Relaxed structures from a DFT study of the CsCl-type RuAl(110) / about 10 Å of melt-quenched Ti3SiN4 / CsCl-type RuAl(110) junction

They can include metastable forms and reference structures, such as a clean host or a free molecule. Learned potentials proposed many of the starting structures, and made any amorphous part.

One of the parted halves (Al30NRu30Ti), relaxed in r2SCAN with the first 24 atoms held:
62
Lattice="8.9491 0 0 2.983 8.4373 0 0 0 43" pbc="T T F"
Al 1.492 0 6.5
Al 4.475 0 6.5
Al 7.458 0 6.5
Ru 2.983 2.109 6.5
Ru 5.966 2.109 6.5
Ru 8.949 2.109 6.5
Al 1.492 4.219 6.5
Al 4.475 4.219 6.5
Al 7.458 4.219 6.5
Ru 2.983 6.328 6.5
Ru 5.966 6.328 6.5
Ru 8.949 6.328 6.5
Ru 0 0 8.609
Ru 2.983 0 8.609
Ru 5.966 0 8.609
Al 1.492 2.109 8.609
Al 4.475 2.109 8.609
Al 7.458 2.109 8.609
Ru 2.983 4.219 8.609
Ru 5.966 4.219 8.609
Ru 8.949 4.219 8.609
Al 4.475 6.328 8.609
Al 7.458 6.328 8.609
Al 10.441 6.328 8.609
Al 1.483 0.007 10.707
Al 4.476 0.002 10.709
Ru 2.979 2.111 10.708
Ru 5.98 2.102 10.714
Ru 8.942 2.113 10.721
Al 4.499 4.206 10.697
Al 7.455 4.226 10.71
Al 10.424 4.221 10.707
Ru 2.998 6.315 10.706
Ru 5.945 6.333 10.691
Ru 8.947 6.333 10.724
Al 10.448 8.425 10.705
Ru 2.968 0.017 12.796
Ru 5.988 0.005 12.828
Ru 8.941 0.002 12.823
Al 1.47 2.102 12.839
Al 4.483 2.093 12.812
Al 7.488 2.111 12.85
Ru 3.015 4.197 12.761
Ru 5.971 4.197 12.825
Ru 8.927 4.238 12.838
Al 4.476 6.324 12.836
Al 7.362 6.331 12.752
Al 10.501 6.311 12.788
Al 1.621 4.142 14.764
Ru 8.88 6.43 14.813
Al 4.44 0.033 14.907
Al 7.505 0.04 14.928
Ru 3.018 2.062 14.903
Ru 5.972 2.135 14.899
Al 4.473 4.235 14.918
Ru 5.94 6.341 14.921
Al 4.436 8.429 14.897
Ru 8.973 2.191 15.037
Al 7.461 4.267 15.009
Ru 2.908 6.279 15.004
N 9.197 3.851 16.164
Ti 9.689 5.611 16.665

One of the parted halves (Al30N31Ru30Si8Ti23), relaxed in r2SCAN with the first 24 atoms held:
122
Lattice="8.9491 0 0 2.983 8.4373 0 0 0 43" pbc="T T F"
Ru 2.522 0.945 33.098
Ru 5.505 0.945 33.098
Ru 8.488 0.945 33.098
Al 4.013 3.055 33.098
Al 6.997 3.055 33.098
Al 9.98 3.055 33.098
Ru 2.522 5.164 33.098
Ru 5.505 5.164 33.098
Ru 8.488 5.164 33.098
Al 4.013 7.273 33.098
Al 6.997 7.273 33.098
Al 9.98 7.273 33.098
Al 1.03 0.945 35.208
Al 4.013 0.945 35.208
Al 6.997 0.945 35.208
Ru 2.522 3.055 35.208
Ru 5.505 3.055 35.208
Ru 8.488 3.055 35.208
Al 4.013 5.164 35.208
Al 6.997 5.164 35.208
Al 9.98 5.164 35.208
Ru 5.505 7.273 35.208
Ru 8.488 7.273 35.208
Ru 11.471 7.273 35.208
N 2.972 8.343 16.384
Si 5.975 4.698 16.682
Ti 1.354 1.055 17.246
N 2.806 2.389 17.163
Ti 4.718 1.878 17.432
Ti 3.626 6.766 17.353
Ti 7.522 0.316 17.617
N 8.054 8.432 17.811
Ti 8.203 3.384 17.921
N 5.032 7.889 17.983
N 7.022 5.008 18.112
Ti 6.733 7.033 18.059
N 6.697 2.217 18.171
N 10.927 7.063 18.421
N 9.044 1.437 18.709
N 3.833 5.097 18.744
Ti 2.7 3.379 18.858
N 9.635 4.381 19.123
Ti 5.63 3.789 19.236
N 4.353 2.292 19.255
Si 10.26 5.96 19.536
Ti 4.776 0.421 19.91
Ti 7.93 5.343 20.036
Ti 1.39 0.912 20.141
Ti 7.565 1.605 20.075
N 6.943 7 20.075
Si 3.886 5.936 20.273
N 7.282 3.474 20.595
N 2.185 2.746 20.692
N 4.392 7.5 20.687
N 6.349 0.392 21.006
N 2.305 5.765 20.983
N 4.98 4.908 21.126
Ti 9.475 3.523 21.31
N 3.499 0.59 21.448
N 9.065 1.542 21.507
Si 5.895 7.386 21.495
N 8.657 5.354 21.863
Ti 9.769 7.089 21.897
Ti 6.108 3.759 22.16
Ti 3.288 4.518 22.437
Ti 2.462 1.856 22.617
Ti 5.194 1.071 22.71
N 4.361 2.905 22.658
Si 8.44 1.019 23.031
N 1.362 3.693 23.241
N 5.718 6.981 23.187
N 11.192 7.752 23.204
N 6.996 1.931 23.414
N 8.503 7.576 23.354
Ti 8.799 5.008 23.723
N 6.743 4.528 23.882
N 0.936 1.179 24.009
N 3.922 5.137 24.1
N 3.796 1.194 24.242
Si 5.538 5.691 24.407
Ti 3.799 7.592 24.496
Ti 6.979 7.829 24.529
Si 1.14 2.756 24.843
Ti 3.991 3.084 24.812
Ti 9.879 7.403 24.763
Si 6.938 3.003 24.854
Ru 5.51 7.14 26.516
Ru 8.513 3.113 26.55
Ru 5.505 3.079 26.729
Al 9.989 5.219 26.725
Ru 8.464 7.306 26.732
Ru 11.497 7.335 26.675
Al 3.974 0.97 26.82
Al 7.002 0.969 26.847
Ru 2.485 3.067 26.759
Al 3.947 5.177 26.787
Al 1.077 0.907 26.851
Al 7.035 5.166 26.874
Ru 2.529 0.91 28.89
Ru 5.496 0.95 28.879
Ru 8.499 0.963 28.874
Al 3.995 3.05 28.939
Al 9.97 3.048 28.912
Al 7.024 3.057 28.901
Ru 5.49 5.143 28.888
Ru 2.507 5.174 28.867
Ru 8.52 5.156 28.879
Al 6.974 7.248 28.885
Al 4.034 7.261 28.871
Al 9.981 7.292 28.896
Al 1.03 0.943 30.998
Al 4.016 0.944 31.003
Al 6.997 0.943 30.989
Ru 2.515 3.052 31.012
Ru 5.51 3.051 31.01
Ru 8.488 3.056 31.015
Al 4.005 5.161 30.995
Al 6.999 5.163 30.988
Al 9.985 5.171 31
Ru 5.502 7.266 31.006
Ru 8.484 7.273 30.995
Ru 11.478 7.278 30.993

One of the parted halves (Al30N31Ru30Si8Ti23, net moment 5.5 μB), relaxed in r2SCAN with the first 24 atoms held:
122
Lattice="8.9491 0 0 2.983 8.4373 0 0 0 43" pbc="T T F"
Ru 2.522 0.945 33.098
Ru 5.505 0.945 33.098
Ru 8.488 0.945 33.098
Al 4.013 3.055 33.098
Al 6.997 3.055 33.098
Al 9.98 3.055 33.098
Ru 2.522 5.164 33.098
Ru 5.505 5.164 33.098
Ru 8.488 5.164 33.098
Al 4.013 7.273 33.098
Al 6.997 7.273 33.098
Al 9.98 7.273 33.098
Al 1.03 0.945 35.208
Al 4.013 0.945 35.208
Al 6.997 0.945 35.208
Ru 2.522 3.055 35.208
Ru 5.505 3.055 35.208
Ru 8.488 3.055 35.208
Al 4.013 5.164 35.208
Al 6.997 5.164 35.208
Al 9.98 5.164 35.208
Ru 5.505 7.273 35.208
Ru 8.488 7.273 35.208
Ru 11.471 7.273 35.208
N 8.826 0.033 16.344
Ti 1.228 1.202 17.217
N 2.74 2.461 17.196
Si 5.168 4.856 17.189
Ti 3.523 6.945 17.281
Ti 4.62 1.875 17.485
Ti 7.388 0.381 17.604
N 8.003 8.427 17.829
Ti 8.209 3.388 17.97
N 4.958 8.029 17.967
N 6.598 2.226 18.149
N 6.783 5.043 18.09
Ti 6.626 7.087 18.105
N 10.864 7.101 18.382
N 3.95 5.117 18.636
N 8.96 1.487 18.715
Ti 2.641 3.395 18.873
N 9.56 4.437 19.092
N 4.248 2.261 19.308
Ti 5.638 3.682 19.331
Si 10.2 6.01 19.506
Ti 4.743 0.434 19.949
Ti 7.873 5.365 20.044
Ti 1.318 0.925 20.124
Ti 7.5 1.598 20.082
N 6.882 7.023 20.083
Si 3.917 5.941 20.226
N 7.272 3.475 20.617
N 2.103 2.728 20.678
N 4.37 7.506 20.691
N 2.324 5.729 20.867
N 6.324 0.368 21.038
N 4.96 4.874 21.096
Ti 9.405 3.513 21.321
N 3.499 0.586 21.508
N 8.99 1.524 21.493
Si 5.858 7.41 21.525
N 8.641 5.369 21.835
Ti 9.775 7.083 21.895
Ti 6.078 3.746 22.197
Ti 3.266 4.501 22.405
Ti 2.506 1.908 22.633
N 4.353 2.88 22.677
Ti 5.205 1.048 22.753
Si 8.435 1.012 23.034
N 10.245 3.701 23.231
N 5.686 6.971 23.204
N 11.202 7.738 23.2
N 6.992 1.913 23.447
N 8.518 7.512 23.365
Ti 8.773 5.035 23.711
N 6.739 4.527 23.899
N 0.939 1.181 24.003
N 3.906 5.108 24.086
N 3.869 1.165 24.331
Si 5.508 5.671 24.421
Ti 3.832 7.615 24.469
Ti 6.999 7.784 24.545
Si 1.133 2.765 24.834
Ti 3.991 3.088 24.823
Ti 9.91 7.392 24.777
Si 6.941 3 24.876
Ru 5.5 7.132 26.518
Ru 8.518 3.108 26.562
Ru 5.508 3.088 26.745
Al 9.99 5.217 26.72
Ru 8.466 7.301 26.738
Ru 11.499 7.333 26.683
Al 1.074 0.907 26.846
Al 3.973 0.971 26.766
Al 7.001 0.968 26.846
Ru 2.479 3.068 26.763
Al 3.942 5.175 26.797
Al 7.038 5.167 26.876
Ru 2.535 0.91 28.877
Ru 5.487 0.951 28.866
Ru 8.499 0.963 28.874
Al 9.971 3.044 28.92
Al 3.99 3.052 28.94
Al 7.025 3.056 28.907
Ru 5.49 5.144 28.893
Ru 2.503 5.175 28.87
Ru 8.521 5.156 28.881
Al 6.974 7.248 28.884
Al 4.035 7.263 28.874
Al 9.981 7.296 28.898
Al 1.034 0.943 30.994
Al 4.016 0.944 30.999
Al 6.993 0.943 30.984
Ru 2.516 3.051 31.013
Ru 5.51 3.051 31.01
Ru 8.488 3.054 31.017
Al 4.005 5.162 30.996
Al 7 5.163 30.99
Al 9.985 5.171 31.002
Ru 5.503 7.267 31.006
Ru 8.483 7.274 30.994
Ru 11.477 7.28 30.993

One of the parted halves (Al30N32Ru30Si6Ti24), relaxed in r2SCAN with the first 24 atoms held:
122
Lattice="8.9491 0 0 2.983 8.4373 0 0 0 43" pbc="T T F"
Al 1.492 0 6.5
Al 4.475 0 6.5
Al 7.458 0 6.5
Ru 2.983 2.109 6.5
Ru 5.966 2.109 6.5
Ru 8.949 2.109 6.5
Al 1.492 4.219 6.5
Al 4.475 4.219 6.5
Al 7.458 4.219 6.5
Ru 2.983 6.328 6.5
Ru 5.966 6.328 6.5
Ru 8.949 6.328 6.5
Ru 0 0 8.609
Ru 2.983 0 8.609
Ru 5.966 0 8.609
Al 1.492 2.109 8.609
Al 4.475 2.109 8.609
Al 7.458 2.109 8.609
Ru 2.983 4.219 8.609
Ru 5.966 4.219 8.609
Ru 8.949 4.219 8.609
Al 4.475 6.328 8.609
Al 7.458 6.328 8.609
Al 10.441 6.328 8.609
Al 1.487 0.007 10.699
Al 4.483 0 10.697
Ru 2.974 2.105 10.713
Ru 5.967 2.111 10.703
Ru 8.945 2.122 10.714
Al 1.493 4.221 10.715
Al 4.477 4.214 10.714
Al 7.452 4.223 10.713
Ru 3.009 6.326 10.7
Ru 5.961 6.333 10.709
Ru 8.946 6.324 10.714
Al 10.437 8.431 10.697
Al 10.502 6.328 12.735
Ru 3 0.019 12.81
Ru 5.951 0.024 12.827
Ru 8.945 0.031 12.8
Al 4.462 2.12 12.805
Al 7.431 2.108 12.828
Ru 2.978 4.19 12.835
Ru 5.975 4.207 12.845
Ru 8.935 4.186 12.836
Al 4.51 6.326 12.844
Al 7.42 6.326 12.794
Al 1.471 2.115 12.864
Al 1.499 0.01 14.739
Al 4.465 4.296 14.832
Ru 9.031 6.258 14.811
Al 7.464 8.359 14.834
Al 10.457 8.368 14.825
Al 1.489 4.182 14.867
Al 7.45 4.267 14.876
Ru 3.037 6.356 14.986
Ru 5.806 2.12 15.094
Ru 2.908 2.118 15.221
Ru 6.05 6.346 15.233
Ru 8.758 2.052 15.259
N 7.257 2.926 16.386
N 4.387 1.308 16.466
Si 4.559 6.941 16.932
Si 1.322 1.664 16.967
Si 2.77 5.389 17.005
Ti 8.714 6.003 17.058
Ti 6.076 4.159 17.343
Ti 6.482 1.199 17.436
Ti 6.843 8.327 17.58
N 1.67 0.078 17.727
N 4.025 4.39 17.723
N 8.722 7.797 17.755
N 10.411 5.685 18.027
Ti 3.424 2.636 18.14
N 7.691 4.756 18.257
N 1.389 2.524 18.581
N 7.991 0.819 18.736
N 5.9 2.612 18.716
Ti 8.334 2.847 18.672
Ti 10.178 7.325 19.015
N 3.965 0.84 19.401
Ti 0.742 0.345 19.481
Ti 4.247 5.627 19.464
Si 4.947 2.104 20.062
N 3.757 3.439 20.138
Ti 7.63 5.283 20.059
N 2.978 7.014 20.082
N 5.93 6.487 20.157
N 8.893 6.723 20.378
Ti 1.645 3.042 20.61
N 8.442 3.512 20.567
Ti 7.196 7.868 20.738
N 1.42 1.269 21.277
N 5.532 1.763 21.649
Ti 10.803 6.449 21.659
Ti 4.109 3.888 21.998
Ti 7.299 3.151 22.052
N 2.074 4.58 22.053
Ti 5.174 6.439 22.165
N 6.125 4.63 22.279
N 6.42 7.958 22.541
Ti 0.388 0.608 22.78
N 3.322 7.132 22.816
N 9.435 7.435 22.862
Si 6.034 0.637 22.982
Ti 2.934 1.487 22.993
N 7.564 1.438 23.245
N 8.477 4.173 23.688
Ti 1.552 3.744 23.786
N 3.699 3.439 24.004
N 1.254 1.733 24.132
Ti 3.453 5.639 24.091
N 4.822 0.988 24.247
Ti 9.171 6.025 24.167
Ti 6.635 4.887 24.308
N 5.201 6.278 24.448
Ti 6.499 7.676 24.491
Ti 8.271 2.491 24.628
Si 4.965 2.592 24.72
N 10.719 5.303 24.963
N 7.658 6.416 25.151
N 6.38 3.22 25.31

One of the parted halves (Al30Ru30Si2), relaxed in r2SCAN with the first 24 atoms held:
62
Lattice="8.9491 0 0 2.983 8.4373 0 0 0 43" pbc="T T F"
Ru 3.215 1.198 33.454
Ru 6.198 1.198 33.454
Ru 9.181 1.198 33.454
Al 1.724 3.307 33.454
Al 4.707 3.307 33.454
Al 7.69 3.307 33.454
Ru 3.215 5.416 33.454
Ru 6.198 5.416 33.454
Ru 9.181 5.416 33.454
Al 4.707 7.526 33.454
Al 7.69 7.526 33.454
Al 10.673 7.526 33.454
Al 1.724 1.198 35.564
Al 4.707 1.198 35.564
Al 7.69 1.198 35.564
Ru 3.215 3.307 35.564
Ru 6.198 3.307 35.564
Ru 9.181 3.307 35.564
Al 4.707 5.416 35.564
Al 7.69 5.416 35.564
Al 10.673 5.416 35.564
Ru 3.215 7.526 35.564
Ru 6.198 7.526 35.564
Ru 9.181 7.526 35.564
Si 1.742 3.327 25.458
Si 4.697 7.499 25.458
Ru 3.29 3.304 27.092
Ru 9.128 3.312 27.087
Ru 3.149 7.53 27.092
Ru 6.26 7.522 27.086
Al 1.728 1.197 27.185
Al 4.744 1.191 27.166
Al 7.661 1.205 27.165
Ru 6.198 3.305 27.164
Al 4.722 5.422 27.179
Al 7.695 5.417 27.166
Al 10.666 5.411 27.177
Ru 9.191 7.531 27.163
Ru 3.208 1.197 29.237
Ru 9.196 1.201 29.237
Al 1.729 3.316 29.202
Ru 3.219 5.418 29.236
Al 4.708 7.519 29.202
Ru 6.202 1.199 29.281
Al 4.735 3.299 29.28
Al 7.669 3.306 29.278
Ru 6.198 5.424 29.257
Ru 9.189 5.411 29.258
Al 7.717 7.528 29.278
Al 10.652 7.536 29.28
Ru 3.211 3.306 31.347
Ru 9.191 3.308 31.346
Ru 3.224 7.527 31.347
Ru 6.192 7.525 31.345
Al 1.726 1.198 31.354
Al 4.699 1.196 31.358
Al 7.701 1.199 31.358
Ru 6.199 3.307 31.372
Al 4.703 5.418 31.355
Al 7.692 5.416 31.357
Al 10.681 5.415 31.355
Ru 9.185 7.526 31.371
